Relaxed structures from a DFT study of the 1/2⟨111⟩ edge dislocation in Fe (Im-3m)

They can include metastable forms and reference structures, such as a clean host or a free molecule. Learned potentials proposed many of the starting structures, and made any amorphous part.

A clean dipole's atoms and cell (Fe609, net moment 1386.9 μB), relaxed in RPBE:
609
Lattice="36.2657 0 0 0.4411 28.3587 -2.3368 0 0 7.0104" pbc="T T T"
Fe 17.626 14.244 -1.167
Fe 3.106 14.303 -1.175
Fe 5.52 14.416 -1.176
Fe 15.216 14.363 -1.166
Fe 7.942 14.497 -1.174
Fe 10.372 14.515 -1.171
Fe 12.799 14.463 -1.168
Fe 27.3 17.881 -1.181
Fe 24.915 17.982 -1.218
Fe 22.532 18.123 -1.226
Fe 20.132 18.25 -1.214
Fe 17.713 18.361 -1.199
Fe 5.473 18.495 -1.159
Fe 12.835 18.531 -1.181
Fe 15.28 18.459 -1.188
Fe 7.924 18.552 -1.167
Fe 10.381 18.564 -1.174
Fe 25.7 22.107 -1.225
Fe 23.013 22.227 -1.219
Fe 20.448 22.333 -1.202
Fe 17.921 22.43 -1.188
Fe 2.867 22.465 -1.157
Fe 5.379 22.544 -1.166
Fe 15.408 22.517 -1.18
Fe 7.888 22.595 -1.171
Fe 10.395 22.609 -1.173
Fe 12.901 22.58 -1.175
Fe 25.926 26.097 -1.169
Fe 28.551 26.072 -1.166
Fe 31.174 26.126 -1.166
Fe 23.307 26.189 -1.169
Fe 33.79 26.231 -1.169
Fe 20.701 26.305 -1.168
Fe 36.391 26.345 -1.17
Fe 18.11 26.42 -1.169
Fe 2.711 26.455 -1.172
Fe 5.285 26.55 -1.174
Fe 15.533 26.523 -1.168
Fe 7.85 26.616 -1.175
Fe 10.408 26.634 -1.172
Fe 12.967 26.6 -1.169
Fe 29.687 17.915 -1.134
Fe 32.069 18.044 -1.109
Fe 34.46 18.181 -1.115
Fe 0.604 18.301 -1.132
Fe 3.032 18.407 -1.148
Fe 28.633 22.079 -1.146
Fe 31.45 22.157 -1.11
Fe 34.066 22.271 -1.126
Fe 0.346 22.371 -1.144
Fe 2.524 8.085 -0.062
Fe 4.936 8.207 -0.104
Fe 7.279 8.361 -0.142
Fe 26.57 19.945 -0.109
Fe 24.256 20.094 -0.123
Fe 21.874 20.229 -0.077
Fe 3.068 0.114 -0.003
Fe 16.014 0.119 -0.001
Fe 5.66 0.213 -0.005
Fe 13.422 0.218 -0.001
Fe 8.249 0.276 -0.005
Fe 10.835 0.278 -0.003
Fe 26.41 3.748 0.001
Fe 28.943 3.747 0.003
Fe 23.876 3.793 0.001
Fe 31.479 3.79 0.002
Fe 21.333 3.871 0.002
Fe 34.022 3.867 -0.002
Fe 0.312 3.963 -0.008
Fe 18.777 3.97 0.006
Fe 2.892 4.071 -0.012
Fe 16.195 4.081 0.008
Fe 5.515 4.189 -0.012
Fe 13.566 4.202 0.006
Fe 8.188 4.28 -0.005
Fe 10.889 4.285 -0.003
Fe 23.967 7.826 0.011
Fe 26.444 7.782 0.005
Fe 28.923 7.78 0
Fe 31.402 7.818 -0.007
Fe 21.497 7.9 0.02
Fe 33.876 7.89 -0.018
Fe 19.036 7.994 0.037
Fe 36.341 7.982 -0.035
Fe 9.57 8.443 -0.019
Fe 26.469 11.835 0.004
Fe 28.91 11.83 0
Fe 24.034 11.894 0.007
Fe 31.347 11.88 -0.005
Fe 21.61 11.988 0.011
Fe 33.775 11.969 -0.01
Fe 19.196 12.101 0.018
Fe 36.192 12.081 -0.018
Fe 2.335 12.202 -0.027
Fe 16.789 12.222 0.024
Fe 4.739 12.33 -0.031
Fe 14.386 12.349 0.024
Fe 7.147 12.445 -0.022
Fe 9.562 12.501 -0.005
Fe 11.978 12.459 0.013
Fe 26.485 15.883 -0.01
Fe 28.902 15.872 0.009
Fe 24.074 15.978 -0.024
Fe 31.315 15.953 0.024
Fe 21.671 16.103 -0.028
Fe 33.721 16.076 0.028
Fe 19.266 16.227 -0.023
Fe 36.125 16.203 0.022
Fe 2.271 16.321 0.013
Fe 16.854 16.343 -0.015
Fe 4.692 16.427 0.006
Fe 14.433 16.445 -0.011
Fe 7.123 16.507 0.001
Fe 9.562 16.54 -0.003
Fe 12.002 16.517 -0.008
Fe 19.439 20.339 -0.046
Fe 2.137 20.414 0.026
Fe 16.983 20.437 -0.027
Fe 4.606 20.501 0.011
Fe 14.515 20.519 -0.016
Fe 7.081 20.563 0.002
Fe 9.561 20.589 -0.004
Fe 12.04 20.574 -0.009
Fe 24.976 24.129 -0.006
Fe 27.665 24.068 0.001
Fe 30.361 24.106 0.005
Fe 22.33 24.248 -0.011
Fe 33.02 24.215 0.01
Fe 35.627 24.33 0.009
Fe 1.932 24.434 0.003
Fe 19.735 24.362 -0.01
Fe 4.483 24.525 -0.002
Fe 17.173 24.465 -0.006
Fe 7.023 24.593 -0.005
Fe 9.558 24.623 -0.005
Fe 12.09 24.608 -0.003
Fe 14.627 24.551 -0.003
Fe 25.096 28.123 -0.001
Fe 27.683 28.081 0.001
Fe 30.269 28.104 0.003
Fe 22.506 28.212 -0.001
Fe 32.859 28.18 0.002
Fe 19.913 28.324 -0.001
Fe 35.452 28.286 0
Fe 16.592 8.1 0.064
Fe 14.19 8.225 0.105
Fe 11.858 8.383 0.131
Fe 28.85 19.929 0.079
Fe 31.153 20.057 0.134
Fe 33.52 20.2 0.087
Fe 35.947 20.314 0.05
Fe 1.889 6.025 1.136
Fe 4.449 6.128 1.117
Fe 7.114 6.247 1.106
Fe 35.437 9.99 1.141
Fe 1.594 10.101 1.124
Fe 3.998 10.225 1.109
Fe 6.384 10.367 1.111
Fe 8.768 10.477 1.145
Fe 25.709 17.939 1.129
Fe 23.328 18.077 1.109
Fe 20.934 18.209 1.118
Fe 18.521 18.326 1.133
Fe 16.093 18.428 1.146
Fe 26.642 22.084 1.129
Fe 23.886 22.188 1.113
Fe 21.296 22.299 1.129
Fe 18.761 22.399 1.145
Fe 25.542 1.749 1.167
Fe 28.1 1.731 1.171
Fe 22.979 1.815 1.166
Fe 30.66 1.766 1.173
Fe 33.227 1.843 1.171
Fe 20.406 1.911 1.167
Fe 35.804 1.944 1.169
Fe 17.82 2.023 1.167
Fe 2.13 2.056 1.167
Fe 15.218 2.14 1.166
Fe 4.735 2.169 1.166
Fe 12.602 2.245 1.167
Fe 7.354 2.264 1.163
Fe 9.979 2.295 1.166
Fe 23.085 5.826 1.176
Fe 25.591 5.772 1.172
Fe 28.098 5.757 1.171
Fe 30.605 5.782 1.168
Fe 33.114 5.844 1.162
Fe 20.574 5.906 1.183
Fe 35.629 5.929 1.151
Fe 18.053 6.001 1.195
Fe 15.505 6.104 1.211
Fe 12.872 6.222 1.225
Fe 10.021 6.286 1.174
Fe 25.641 9.819 1.176
Fe 28.096 9.8 1.17
Fe 30.552 9.827 1.162
Fe 23.192 9.881 1.183
Fe 33 9.895 1.154
Fe 20.755 9.972 1.192
Fe 18.331 10.079 1.207
Fe 15.925 10.201 1.221
Fe 13.537 10.34 1.222
Fe 11.155 10.463 1.193
Fe 28.096 13.848 1.17
Fe 25.667 13.88 1.167
Fe 30.525 13.889 1.173
Fe 23.247 13.968 1.164
Fe 32.944 13.982 1.174
Fe 20.836 14.083 1.164
Fe 35.356 14.1 1.171
Fe 1.499 14.222 1.165
Fe 18.428 14.204 1.168
Fe 3.91 14.343 1.161
Fe 16.02 14.324 1.171
Fe 6.326 14.448 1.161
Fe 13.606 14.433 1.17
Fe 8.752 14.511 1.164
Fe 11.182 14.505 1.166
Fe 28.096 17.875 1.173
Fe 30.482 17.952 1.214
Fe 32.864 18.092 1.228
Fe 35.261 18.223 1.216
Fe 1.412 18.338 1.199
Fe 3.844 18.439 1.185
Fe 6.289 18.518 1.175
Fe 13.651 18.511 1.154
Fe 8.743 18.561 1.167
Fe 11.199 18.558 1.16
Fe 29.603 22.088 1.217
Fe 32.337 22.198 1.223
Fe 34.919 22.305 1.205
Fe 1.188 22.404 1.188
Fe 3.705 22.493 1.176
Fe 16.245 22.49 1.155
Fe 6.216 22.565 1.168
Fe 8.724 22.604 1.165
Fe 11.23 22.604 1.163
Fe 13.736 22.563 1.16
Fe 26.801 26.079 1.168
Fe 29.426 26.081 1.172
Fe 24.179 26.153 1.168
Fe 32.047 26.158 1.17
Fe 21.568 26.266 1.169
Fe 34.659 26.269 1.167
Fe 0.989 26.383 1.167
Fe 18.972 26.383 1.168
Fe 3.57 26.489 1.164
Fe 16.39 26.491 1.168
Fe 6.141 26.576 1.162
Fe 8.703 26.628 1.163
Fe 11.261 26.629 1.166
Fe 13.821 26.579 1.169
Fe 5.726 8.253 2.216
Fe 8.047 8.408 2.21
Fe 25.033 20.04 2.202
Fe 22.675 20.187 2.246
Fe 1.339 0.04 2.335
Fe 3.932 0.15 2.333
Fe 16.878 0.082 2.336
Fe 6.524 0.239 2.332
Fe 14.286 0.189 2.336
Fe 9.111 0.284 2.333
Fe 11.697 0.264 2.335
Fe 27.255 3.742 2.339
Fe 22.182 3.842 2.338
Fe 24.721 3.773 2.337
Fe 29.788 3.757 2.34
Fe 32.325 3.813 2.338
Fe 19.632 3.935 2.342
Fe 34.872 3.897 2.333
Fe 1.169 3.998 2.327
Fe 17.06 4.042 2.345
Fe 3.761 4.109 2.324
Fe 6.401 4.227 2.326
Fe 14.448 4.161 2.344
Fe 9.087 4.294 2.333
Fe 11.785 4.266 2.336
Fe 24.792 7.807 2.346
Fe 27.27 7.777 2.34
Fe 29.75 7.788 2.335
Fe 32.227 7.839 2.327
Fe 34.699 7.919 2.314
Fe 0.894 8.015 2.294
Fe 3.334 8.123 2.262
Fe 27.282 11.827 2.34
Fe 29.723 11.841 2.335
Fe 24.845 11.869 2.343
Fe 32.157 11.906 2.331
Fe 22.417 11.954 2.346
Fe 34.582 12.005 2.324
Fe 0.73 12.12 2.315
Fe 3.137 12.244 2.307
Fe 5.541 12.371 2.308
Fe 7.951 12.473 2.32
Fe 10.368 12.498 2.338
Fe 24.877 15.94 2.316
Fe 27.291 15.868 2.333
Fe 22.472 16.061 2.309
Fe 20.068 16.187 2.312
Fe 17.659 16.306 2.319
Fe 3.077 16.358 2.347
Fe 15.242 16.414 2.325
Fe 5.501 16.458 2.341
Fe 7.935 16.524 2.337
Fe 10.376 16.538 2.332
Fe 12.814 16.498 2.328
Fe 27.332 19.926 2.281
Fe 20.254 20.304 2.282
Fe 17.803 20.406 2.305
Fe 5.43 20.525 2.345
Fe 15.338 20.494 2.318
Fe 7.908 20.576 2.337
Fe 10.387 20.589 2.331
Fe 12.865 20.559 2.326
Fe 25.869 24.1 2.335
Fe 28.566 24.07 2.338
Fe 31.253 24.136 2.345
Fe 23.206 24.207 2.327
Fe 20.596 24.325 2.326
Fe 33.894 24.254 2.347
Fe 18.024 24.432 2.33
Fe 36.487 24.365 2.344
Fe 2.784 24.466 2.338
Fe 15.474 24.525 2.333
Fe 5.331 24.551 2.333
Fe 7.869 24.608 2.332
Fe 10.402 24.623 2.333
Fe 12.935 24.593 2.334
Fe 25.959 28.102 2.337
Fe 28.544 28.081 2.339
Fe 31.132 28.125 2.339
Fe 23.37 28.179 2.336
Fe 33.723 28.214 2.338
Fe 20.777 28.286 2.336
Fe 36.316 28.323 2.336
Fe 22.319 7.873 2.353
Fe 19.855 7.962 2.367
Fe 17.404 8.063 2.39
Fe 14.984 8.181 2.426
Fe 10.329 8.44 2.387
Fe 19.999 12.062 2.352
Fe 17.59 12.181 2.36
Fe 15.187 12.307 2.362
Fe 12.782 12.427 2.355
Fe 29.707 15.891 2.351
Fe 32.118 15.992 2.364
Fe 34.522 16.119 2.364
Fe 0.663 16.243 2.356
Fe 34.324 20.24 2.41
Fe 0.498 20.348 2.378
Fe 2.959 20.445 2.357
Fe 12.627 8.329 2.47
Fe 29.614 19.955 2.46
Fe 31.934 20.11 2.456
Fe 5.318 6.165 3.448
Fe 4.795 10.271 3.443
Fe 24.122 18.028 3.449
Fe 24.781 22.146 3.447
Fe 26.395 1.737 3.505
Fe 28.953 1.737 3.509
Fe 23.834 1.788 3.503
Fe 31.515 1.788 3.51
Fe 21.265 1.877 3.503
Fe 34.085 1.875 3.507
Fe 0.401 1.98 3.505
Fe 18.684 1.985 3.504
Fe 2.996 2.094 3.504
Fe 16.087 2.102 3.503
Fe 5.607 2.205 3.502
Fe 13.475 2.214 3.504
Fe 8.229 2.283 3.5
Fe 10.854 2.287 3.504
Fe 23.92 5.804 3.511
Fe 26.427 5.762 3.509
Fe 28.933 5.761 3.507
Fe 31.441 5.8 3.503
Fe 21.412 5.877 3.517
Fe 33.952 5.87 3.496
Fe 0.203 5.96 3.484
Fe 18.895 5.969 3.527
Fe 2.737 6.058 3.467
Fe 16.36 6.069 3.543
Fe 8.048 6.276 3.453
Fe 11.008 6.282 3.541
Fe 26.459 9.808 3.511
Fe 28.915 9.804 3.504
Fe 31.369 9.846 3.497
Fe 21.566 9.939 3.526
Fe 24.007 9.856 3.518
Fe 33.814 9.925 3.487
Fe 19.137 10.042 3.538
Fe 36.247 10.025 3.473
Fe 2.397 10.14 3.455
Fe 7.177 10.411 3.457
Fe 11.95 10.428 3.542
Fe 9.563 10.49 3.498
Fe 24.053 13.934 3.501
Fe 26.476 13.862 3.505
Fe 28.907 13.854 3.508
Fe 31.333 13.915 3.51
Fe 21.639 14.043 3.5
Fe 33.749 14.02 3.511
Fe 36.159 14.141 3.506
Fe 19.231 14.164 3.503
Fe 2.302 14.263 3.5
Fe 16.823 14.285 3.507
Fe 4.714 14.381 3.497
Fe 14.411 14.399 3.508
Fe 7.133 14.476 3.499
Fe 9.562 14.517 3.501
Fe 11.991 14.487 3.504
Fe 26.504 17.904 3.478
Fe 28.891 17.887 3.526
Fe 21.734 18.167 3.45
Fe 19.327 18.288 3.465
Fe 36.065 18.263 3.547
Fe 2.221 18.373 3.53
Fe 16.904 18.396 3.479
Fe 4.658 18.469 3.518
Fe 7.106 18.537 3.509
Fe 12.017 18.547 3.495
Fe 14.466 18.486 3.488
Fe 9.562 18.565 3.502
Fe 27.626 22.079 3.496
Fe 22.151 22.264 3.46
Fe 35.767 22.339 3.536
Fe 2.028 22.435 3.52
Fe 19.603 22.366 3.477
Fe 4.543 22.52 3.51
Fe 14.572 22.541 3.496
Fe 17.083 22.461 3.489
Fe 7.052 22.582 3.504
Fe 9.559 22.609 3.501
Fe 12.065 22.594 3.499
Fe 25.052 26.122 3.504
Fe 27.676 26.071 3.506
Fe 30.301 26.1 3.508
Fe 22.437 26.227 3.506
Fe 32.919 26.194 3.506
Fe 19.835 26.344 3.505
Fe 35.526 26.308 3.504
Fe 1.851 26.419 3.503
Fe 4.428 26.521 3.5
Fe 17.249 26.456 3.505
Fe 6.996 26.598 3.498
Fe 9.556 26.634 3.5
Fe 12.114 26.617 3.504
Fe 14.677 26.552 3.506
Fe 13.768 6.18 3.559
Fe 16.725 10.159 3.554
Fe 14.331 10.292 3.562
Fe 31.275 17.996 3.56
Fe 33.661 18.138 3.563
Fe 30.538 22.117 3.565
Fe 33.206 22.236 3.554
Fe 6.507 8.305 4.538
Fe 25.803 19.985 4.539
Fe 35.52 7.95 4.645
Fe 1.711 8.05 4.621
Fe 4.138 8.163 4.586
Fe 8.811 8.435 4.589
Fe 1.533 12.161 4.649
Fe 3.938 12.287 4.643
Fe 6.343 12.41 4.647
Fe 23.273 16.018 4.647
Fe 20.87 16.145 4.647
Fe 23.469 20.143 4.567
Fe 21.066 20.268 4.608
Fe 18.622 20.373 4.635
Fe 17.742 0.043 4.673
Fe 2.203 0.078 4.671
Fe 4.797 0.183 4.669
Fe 12.559 0.244 4.672
Fe 15.149 0.155 4.673
Fe 7.386 0.261 4.669
Fe 9.973 0.285 4.67
Fe 28.099 3.742 4.676
Fe 23.029 3.816 4.675
Fe 25.566 3.758 4.675
Fe 30.633 3.772 4.676
Fe 33.173 3.838 4.674
Fe 20.483 3.902 4.677
Fe 35.724 3.93 4.668
Fe 2.029 4.034 4.663
Fe 17.92 4.005 4.681
Fe 4.635 4.149 4.661
Fe 15.324 4.12 4.682
Fe 12.678 4.239 4.677
Fe 7.293 4.258 4.666
Fe 9.988 4.297 4.67
Fe 23.143 7.848 4.687
Fe 25.618 7.793 4.681
Fe 28.097 7.776 4.675
Fe 30.576 7.801 4.669
Fe 20.675 7.93 4.698
Fe 33.052 7.863 4.66
Fe 18.219 8.028 4.718
Fe 15.785 8.139 4.749
Fe 25.656 11.85 4.679
Fe 28.096 11.826 4.675
Fe 23.225 11.922 4.682
Fe 30.536 11.858 4.67
Fe 32.967 11.936 4.666
Fe 20.804 12.024 4.687
Fe 35.387 12.042 4.658
Fe 18.393 12.14 4.694
Fe 15.988 12.265 4.699
Fe 13.584 12.39 4.695
Fe 8.757 12.493 4.663
Fe 11.173 12.483 4.681
Fe 25.681 15.908 4.658
Fe 28.096 15.864 4.676
Fe 30.512 15.918 4.693
Fe 32.919 16.033 4.702
Fe 35.323 16.161 4.699
Fe 1.467 16.283 4.69
Fe 18.463 16.267 4.654
Fe 3.884 16.394 4.682
Fe 16.049 16.379 4.66
Fe 6.311 16.484 4.676
Fe 8.748 16.535 4.672
Fe 11.189 16.531 4.667
Fe 13.624 16.473 4.664
Fe 28.091 19.922 4.687
Fe 35.134 20.278 4.734
Fe 1.317 20.382 4.707
Fe 3.782 20.474 4.689
Fe 6.256 20.546 4.679
Fe 13.69 20.541 4.66
Fe 16.161 20.467 4.651
Fe 8.734 20.585 4.672
Fe 11.214 20.584 4.666
Fe 26.765 24.081 4.675
Fe 29.465 24.085 4.676
Fe 24.088 24.166 4.665
Fe 32.139 24.174 4.683
Fe 21.46 24.287 4.663
Fe 34.763 24.293 4.683
Fe 1.078 24.4 4.679
Fe 18.878 24.398 4.665
Fe 3.634 24.497 4.673
Fe 16.323 24.496 4.669
Fe 6.178 24.574 4.669
Fe 8.713 24.618 4.669
Fe 11.246 24.618 4.67
Fe 13.781 24.574 4.671
Fe 24.233 28.149 4.673
Fe 26.821 28.088 4.674
Fe 29.406 28.089 4.676
Fe 21.642 28.248 4.672
Fe 31.995 28.151 4.676
Fe 34.587 28.249 4.674
Fe 13.404 8.274 4.795
Fe 11.091 8.422 4.778
Fe 30.382 20.001 4.813
Fe 32.723 20.156 4.776
Fe 27.248 1.731 5.843
Fe 29.806 1.749 5.846
Fe 22.123 1.844 5.84
Fe 24.689 1.766 5.84
Fe 32.371 1.814 5.846
Fe 19.546 1.948 5.84
Fe 34.944 1.909 5.843
Fe 1.264 2.018 5.841
Fe 3.865 2.132 5.84
Fe 16.954 2.062 5.84
Fe 6.48 2.238 5.837
Fe 14.348 2.179 5.84
Fe 9.104 2.294 5.837
Fe 11.729 2.27 5.841
Fe 24.756 5.786 5.847
Fe 27.262 5.757 5.845
Fe 29.769 5.769 5.843
Fe 32.277 5.82 5.838
Fe 34.79 5.899 5.829
Fe 1.045 5.992 5.816
Fe 3.589 6.092 5.797
Fe 6.203 6.206 5.781
Fe 9.014 6.286 5.816
Fe 27.277 9.801 5.846
Fe 29.734 9.813 5.839
Fe 32.185 9.869 5.831
Fe 34.626 9.956 5.82
Fe 0.788 10.062 5.804
Fe 3.199 10.182 5.787
Fe 5.59 10.319 5.78
Fe 7.972 10.449 5.805
Fe 24.859 13.904 5.839
Fe 27.286 13.851 5.843
Fe 29.716 13.868 5.845
Fe 32.139 13.947 5.848
Fe 22.443 14.005 5.837
Fe 20.033 14.123 5.839
Fe 34.553 14.06 5.847
Fe 0.697 14.182 5.841
Fe 19.735 5.937 5.86
Fe 22.248 5.85 5.851
Fe 17.208 6.035 5.874
Fe 14.642 6.141 5.891
Fe 11.952 6.26 5.896
Fe 24.823 9.835 5.852
Fe 22.378 9.909 5.859
Fe 19.945 10.006 5.87
Fe 17.527 10.118 5.886
Fe 15.127 10.245 5.898
Fe 12.744 10.386 5.889
Fe 10.359 10.485 5.851
Fe 0.474 0.002 7.009
Fe 18.607 0.005 7.009
